Relaxed surfaces of N3Ti4C5Ta4 (R-3m)

Miller indices refer to the conventional cell with roughly a = 3.1 Å, c = 60.4 Å. A slab's termination, or an adsorbate's site, needn't be the most stable one. Unless it was free, the lattice is the bulk crystal's, which may come from another functional.

A (1 0 -1 16) slab (25 C, 15 N, 20 Ta and 20 Ti atoms), relaxed in r2SCAN:
80
Lattice="3.092 0 0 0 24.6813 0 0 0 23.8526" pbc="T T F"
C 0 6.124 7.339
C 0 2.944 7.364
C 0 9.323 7.373
Ta 1.546 4.531 7.535
C 0 12.512 7.492
C 0 24.468 7.521
Ta 1.546 1.35 7.605
Ta 1.546 7.727 7.556
Ta 1.546 10.912 7.617
Ti 1.546 14.035 7.723
N 0 15.607 7.686
N 0 18.524 7.718
N 0 21.469 7.682
Ti 1.546 22.991 7.766
Ti 1.546 17.056 7.862
Ti 1.546 20.019 7.856
C 1.546 4.532 9.618
C 1.546 1.37 9.686
Ta 0 2.933 9.69
Ta 0 6.13 9.654
C 1.546 7.694 9.668
Ta 0 9.26 9.68
C 1.546 10.858 9.712
Ta 0 12.466 9.751
C 1.546 14.023 9.783
Ti 0 15.504 9.842
N 1.546 17.07 9.832
Ti 0 21.514 9.819
N 1.546 23.027 9.77
Ti 0 24.562 9.762
Ti 0 18.587 9.867
N 1.546 20.051 9.852
Ti 1.546 1.421 11.838
C 0 2.922 11.875
Ta 1.546 4.496 11.864
C 0 6.088 11.874
Ta 1.546 7.667 11.908
C 0 9.242 11.926
Ta 1.546 10.816 11.945
Ti 1.546 20.09 11.941
N 0 21.582 11.926
Ti 1.546 23.075 11.911
N 0 24.561 11.875
C 0 12.395 11.978
Ta 1.546 13.988 11.989
C 0 15.561 11.978
Ti 1.546 17.063 12.015
N 0 18.603 11.978
N 1.546 1.414 14.021
Ti 0 2.98 14.01
Ti 0 21.651 14.033
N 1.546 23.114 14
Ti 0 24.577 13.986
C 1.546 4.461 14.07
Ta 0 6.018 14.102
C 1.546 7.626 14.14
Ti 0 18.603 14.09
N 1.546 20.138 14.083
Ta 0 9.224 14.172
C 1.546 10.79 14.185
Ta 0 12.353 14.198
C 1.546 13.952 14.234
Ta 0 15.551 14.163
C 1.546 17.113 14.167
Ti 1.546 1.428 15.991
Ti 1.546 23.146 15.996
Ti 1.546 4.449 16.13
Ti 1.546 20.173 16.087
N 0 24.641 16.134
N 0 2.877 16.167
Ta 1.546 7.572 16.236
Ta 1.546 17.134 16.248
N 0 21.696 16.171
Ta 1.546 10.757 16.296
Ta 1.546 13.953 16.317
C 0 18.697 16.332
C 0 5.971 16.36
C 0 9.161 16.48
C 0 12.36 16.513
C 0 15.539 16.489
